Relaxed structures from a DFT study of cyclo[CH2CH2CH2CHCH] adsorbed on Si-terminated tetragonal MoSi2(112)

They can include metastable forms and reference structures, such as a clean host or a free molecule. Learned potentials proposed many of the starting structures, and made any amorphous part.

A slab (C5H8Mo24Si60), relaxed in rev-vdW-DF2 with the first 48 atoms held:
97
Lattice="12.8556 0 0 -3.222 9.6417 0 0 0 25" pbc="T T F"
Si 3.178 3.18 6
Si 9.606 3.18 6
Si -0.039 6.394 6
Si 6.389 6.394 6
Si 3.172 9.608 6
Si 9.6 9.608 6
Si 5.609 2.397 6.673
Si 12.036 2.397 6.673
Si 2.392 5.611 6.673
Si 8.82 5.611 6.673
Si -0.825 8.825 6.673
Si 5.603 8.825 6.673
Mo 1.581 1.583 7.321
Mo 8.009 1.583 7.321
Mo 4.793 4.797 7.321
Mo 11.22 4.797 7.321
Mo 1.576 8.011 7.321
Mo 8.004 8.011 7.321
Si 3.982 0.769 7.968
Si 10.41 0.769 7.968
Si 0.765 3.983 7.968
Si 7.193 3.983 7.968
Si 3.977 7.197 7.968
Si 10.404 7.197 7.968
Si 3.196 3.199 8.641
Si 9.624 3.199 8.641
Si -0.02 6.413 8.641
Si 6.407 6.413 8.641
Si 3.191 9.627 8.641
Si 9.619 9.627 8.641
Mo 5.597 2.385 9.289
Mo 12.024 2.385 9.289
Mo 2.38 5.599 9.289
Mo 8.808 5.599 9.289
Mo -0.836 8.813 9.289
Mo 5.591 8.813 9.289
Si 1.57 1.571 9.937
Si 7.997 1.571 9.937
Si 4.781 4.785 9.937
Si 11.209 4.785 9.937
Si 1.564 7.999 9.937
Si 7.992 7.999 9.937
Si 4 0.787 10.609
Si 10.428 0.787 10.609
Si 0.784 4.001 10.609
Si 7.212 4.001 10.609
Si 3.995 7.215 10.609
Si 10.423 7.215 10.609
Mo 9.633 3.206 11.235
Mo 3.181 3.202 11.26
Mo -0.023 6.404 11.252
Mo 6.389 6.396 11.262
Mo 3.214 9.626 11.313
Mo 9.612 9.616 11.269
Si 5.54 2.456 11.841
Si 12.032 2.404 11.853
Si 2.385 5.615 11.851
Si 8.828 5.614 11.856
Si -0.841 8.828 11.874
Si 5.658 8.752 11.86
Si 8.119 1.679 12.489
Si 1.562 7.989 12.552
Si 1.587 1.557 12.729
Si 4.82 4.763 12.765
Si 11.212 4.787 12.791
Si 7.965 8.009 12.828
Mo 4.015 0.76 13.114
Mo 10.42 0.815 13.163
Mo 0.805 4.008 13.171
Mo 7.243 3.993 13.155
Mo 3.959 7.231 13.205
Mo 10.439 7.225 13.171
Si -0.019 6.355 13.826
Si 3.229 3.023 13.899
Si 9.636 3.21 13.859
Si 6.321 6.412 13.904
Si 9.636 9.558 13.879
Si 6.226 1.716 14.048
Si 4.931 9.446 14.092
Si -0.662 2.31 14.309
Si 2.719 5.346 14.287
Si 8.761 5.745 14.314
Si -0.552 8.695 14.487
Si 2.389 8.913 14.594
C 1.613 8.559 16.348
C 0.054 8.701 16.327
H 2.259 1.033 16.533
H 4.541 1.725 16.498
H 1.91 7.525 16.588
H -0.401 7.828 16.826
C 2.946 0.374 17.092
H 6.351 0.259 17.278
C 4.297 1.065 17.347
C 2.09 9.561 17.423
H 2.451 0.129 18.045
H 4.29 1.688 18.253
H 2.043 9.077 18.414

A slab (C5H8Mo24Si60), relaxed in rev-vdW-DF2 with the first 48 atoms held:
97
Lattice="12.8556 0 0 -3.222 9.6417 0 0 0 25" pbc="T T F"
Si 3.178 3.18 6
Si 9.606 3.18 6
Si -0.039 6.394 6
Si 6.389 6.394 6
Si 3.172 9.608 6
Si 9.6 9.608 6
Si 5.609 2.397 6.673
Si 12.036 2.397 6.673
Si 2.392 5.611 6.673
Si 8.82 5.611 6.673
Si -0.825 8.825 6.673
Si 5.603 8.825 6.673
Mo 1.581 1.583 7.321
Mo 8.009 1.583 7.321
Mo 4.793 4.797 7.321
Mo 11.22 4.797 7.321
Mo 1.576 8.011 7.321
Mo 8.004 8.011 7.321
Si 3.982 0.769 7.968
Si 10.41 0.769 7.968
Si 0.765 3.983 7.968
Si 7.193 3.983 7.968
Si 3.977 7.197 7.968
Si 10.404 7.197 7.968
Si 3.196 3.199 8.641
Si 9.624 3.199 8.641
Si -0.02 6.413 8.641
Si 6.407 6.413 8.641
Si 3.191 9.627 8.641
Si 9.619 9.627 8.641
Mo 5.597 2.385 9.289
Mo 12.024 2.385 9.289
Mo 2.38 5.599 9.289
Mo 8.808 5.599 9.289
Mo -0.836 8.813 9.289
Mo 5.591 8.813 9.289
Si 1.57 1.571 9.937
Si 7.997 1.571 9.937
Si 4.781 4.785 9.937
Si 11.209 4.785 9.937
Si 1.564 7.999 9.937
Si 7.992 7.999 9.937
Si 4 0.787 10.609
Si 10.428 0.787 10.609
Si 0.784 4.001 10.609
Si 7.212 4.001 10.609
Si 3.995 7.215 10.609
Si 10.423 7.215 10.609
Mo 3.192 3.183 11.258
Mo 9.636 3.208 11.323
Mo -0.03 6.409 11.261
Mo 6.392 6.404 11.257
Mo 3.176 9.621 11.263
Mo 9.619 9.613 11.272
Si 2.396 5.612 11.845
Si -0.828 8.827 11.849
Si 5.614 2.391 11.856
Si 12.026 2.405 11.886
Si 8.836 5.599 11.85
Si 5.596 8.825 11.853
Si 1.587 1.576 12.72
Si 7.992 1.582 12.735
Si -1.608 4.812 12.674
Si 4.786 4.789 12.715
Si 1.573 8.006 12.716
Si 7.974 8.014 12.704
Mo 10.441 0.788 13.138
Mo 0.814 4.011 13.146
Mo 4.015 0.808 13.178
Mo 7.241 4.026 13.17
Mo -2.414 7.235 13.173
Mo 4.008 7.238 13.179
Si 6.376 0.001 13.865
Si 3.172 3.196 13.853
Si -0.036 6.361 13.854
Si 6.32 6.438 13.85
Si 9.608 9.574 13.858
Si 9.552 3.083 13.973
Si 5.578 2.558 14.345
Si 2.407 5.663 14.319
Si 8.633 5.909 14.291
Si -0.67 8.766 14.331
Si 5.548 9.025 14.339
Si -0.556 2.234 14.424
C 10.222 3.412 15.799
H 10.299 4.5 15.951
C 11.579 2.715 16.127
H 8.594 1.986 16.254
H 10.946 0.671 16.569
H -0.592 3.443 16.593
C 9.179 2.776 16.762
C 11.238 1.587 17.115
H 8.457 3.524 17.12
H 12.088 1.331 17.765
C 10.02 2.131 17.873
H 9.467 1.352 18.419
H 10.34 2.895 18.601

A slab (C5H8Mo24Si60), relaxed in rev-vdW-DF2 with the first 48 atoms held:
97
Lattice="12.8556 0 0 -3.222 9.6417 0 0 0 25" pbc="T T F"
Si 3.178 3.18 6
Si 9.606 3.18 6
Si -0.039 6.394 6
Si 6.389 6.394 6
Si 3.172 9.608 6
Si 9.6 9.608 6
Si 5.609 2.397 6.673
Si 12.036 2.397 6.673
Si 2.392 5.611 6.673
Si 8.82 5.611 6.673
Si -0.825 8.825 6.673
Si 5.603 8.825 6.673
Mo 1.581 1.583 7.321
Mo 8.009 1.583 7.321
Mo 4.793 4.797 7.321
Mo 11.22 4.797 7.321
Mo 1.576 8.011 7.321
Mo 8.004 8.011 7.321
Si 3.982 0.769 7.968
Si 10.41 0.769 7.968
Si 0.765 3.983 7.968
Si 7.193 3.983 7.968
Si 3.977 7.197 7.968
Si 10.404 7.197 7.968
Si 3.196 3.199 8.641
Si 9.624 3.199 8.641
Si -0.02 6.413 8.641
Si 6.407 6.413 8.641
Si 3.191 9.627 8.641
Si 9.619 9.627 8.641
Mo 5.597 2.385 9.289
Mo 12.024 2.385 9.289
Mo 2.38 5.599 9.289
Mo 8.808 5.599 9.289
Mo -0.836 8.813 9.289
Mo 5.591 8.813 9.289
Si 1.57 1.571 9.937
Si 7.997 1.571 9.937
Si 4.781 4.785 9.937
Si 11.209 4.785 9.937
Si 1.564 7.999 9.937
Si 7.992 7.999 9.937
Si 4 0.787 10.609
Si 10.428 0.787 10.609
Si 0.784 4.001 10.609
Si 7.212 4.001 10.609
Si 3.995 7.215 10.609
Si 10.423 7.215 10.609
Mo -0.012 6.419 11.236
Mo 3.19 3.188 11.268
Mo 9.646 3.199 11.312
Mo 6.394 6.415 11.263
Mo 3.188 9.619 11.254
Mo 9.6 9.609 11.264
Si 8.754 5.666 11.843
Si 5.593 8.833 11.844
Si -0.765 2.324 11.86
Si 5.592 2.4 11.874
Si 2.388 5.617 11.853
Si -0.816 8.826 11.857
Si -1.528 4.893 12.49
Si 7.995 1.563 12.55
Si 4.798 4.77 12.729
Si 1.543 1.581 12.827
Si 1.567 8.001 12.792
Si 8.038 7.976 12.755
Mo 7.227 3.97 13.117
Mo 4.015 0.796 13.169
Mo 10.393 0.804 13.204
Mo 0.776 4.028 13.163
Mo -2.401 7.207 13.156
Mo 4.016 7.221 13.17
Si 3.193 9.565 13.828
Si 3.214 3.132 13.878
Si 6.441 6.226 13.908
Si -0.009 6.425 13.86
Si 9.529 9.625 13.908
Si 11.366 3.02 14.092
Si 9.431 4.934 14.055
Si 2.545 5.53 14.309
Si 5.95 8.546 14.266
Si -0.89 8.967 14.313
Si 5.874 2.26 14.482
Si 8.833 2.481 14.595
C 6.466 2.265 16.322
C 8.048 2.26 16.357
H 8.533 0.133 16.505
H 5.842 0.177 16.564
H 6.103 3.214 16.752
H 8.388 3.166 16.892
C 8.428 1.012 17.172
C 6.031 1.068 17.193
H 9.391 1.129 17.692
H 5.098 1.275 17.737
C 7.233 0.791 18.106
H 3.993 9.425 18.55
H 7.26 1.523 18.931

A slab (C5H8Mo24Si60), relaxed in rev-vdW-DF2 with the first 48 atoms held:
97
Lattice="12.8556 0 0 -3.222 9.6417 0 0 0 25" pbc="T T F"
Si 3.178 3.18 6
Si 9.606 3.18 6
Si -0.039 6.394 6
Si 6.389 6.394 6
Si 3.172 9.608 6
Si 9.6 9.608 6
Si 5.609 2.397 6.673
Si 12.036 2.397 6.673
Si 2.392 5.611 6.673
Si 8.82 5.611 6.673
Si -0.825 8.825 6.673
Si 5.603 8.825 6.673
Mo 1.581 1.583 7.321
Mo 8.009 1.583 7.321
Mo 4.793 4.797 7.321
Mo 11.22 4.797 7.321
Mo 1.576 8.011 7.321
Mo 8.004 8.011 7.321
Si 3.982 0.769 7.968
Si 10.41 0.769 7.968
Si 0.765 3.983 7.968
Si 7.193 3.983 7.968
Si 3.977 7.197 7.968
Si 10.404 7.197 7.968
Si 3.196 3.199 8.641
Si 9.624 3.199 8.641
Si -0.02 6.413 8.641
Si 6.407 6.413 8.641
Si 3.191 9.627 8.641
Si 9.619 9.627 8.641
Mo 5.597 2.385 9.289
Mo 12.024 2.385 9.289
Mo 2.38 5.599 9.289
Mo 8.808 5.599 9.289
Mo -0.836 8.813 9.289
Mo 5.591 8.813 9.289
Si 1.57 1.571 9.937
Si 7.997 1.571 9.937
Si 4.781 4.785 9.937
Si 11.209 4.785 9.937
Si 1.564 7.999 9.937
Si 7.992 7.999 9.937
Si 4 0.787 10.609
Si 10.428 0.787 10.609
Si 0.784 4.001 10.609
Si 7.212 4.001 10.609
Si 3.995 7.215 10.609
Si 10.423 7.215 10.609
Mo 3.185 3.188 11.262
Mo 9.614 3.189 11.254
Mo -0.036 6.402 11.263
Mo 6.417 6.421 11.326
Mo 3.179 9.63 11.27
Mo 9.618 9.615 11.26
Si 12.036 2.401 11.844
Si 2.397 5.599 11.849
Si 8.805 5.622 11.849
Si -0.823 8.826 11.849
Si 5.608 2.402 11.857
Si 5.611 8.814 11.887
Si 1.583 1.578 12.719
Si 7.994 1.592 12.701
Si 4.777 4.798 12.74
Si 11.228 4.77 12.707
Si 1.564 8.008 12.721
Si 8.02 8.037 12.658
Mo 10.44 0.806 13.145
Mo 4.002 7.224 13.138
Mo 4.021 0.809 13.179
Mo 0.8 4.023 13.18
Mo 7.242 4.026 13.178
Mo -2.408 7.232 13.167
Si 9.638 3.102 13.856
Si 3.162 3.222 13.864
Si -0.049 6.411 13.855
Si 3.139 9.627 13.857
Si 9.588 9.577 13.854
Si 6.298 6.351 13.992
Si -0.677 2.328 14.313
Si 5.55 2.579 14.343
Si 9.134 5.416 14.283
Si 2.356 5.787 14.328
Si -0.786 8.89 14.337
Si 5.43 9.081 14.429
H 7.863 7.43 15.702
C 6.803 7.143 15.762
C 5.899 8.348 16.132
H 4.458 5.697 16.443
H 6.811 5.082 16.598
H 3.758 7.944 16.573
H 6.491 9.099 16.682
C 6.535 6.113 16.875
C 4.755 7.781 17.017
C 5.043 6.272 17.18
H 7.143 6.393 17.755
H 4.759 8.293 17.991
H 4.771 5.897 18.178
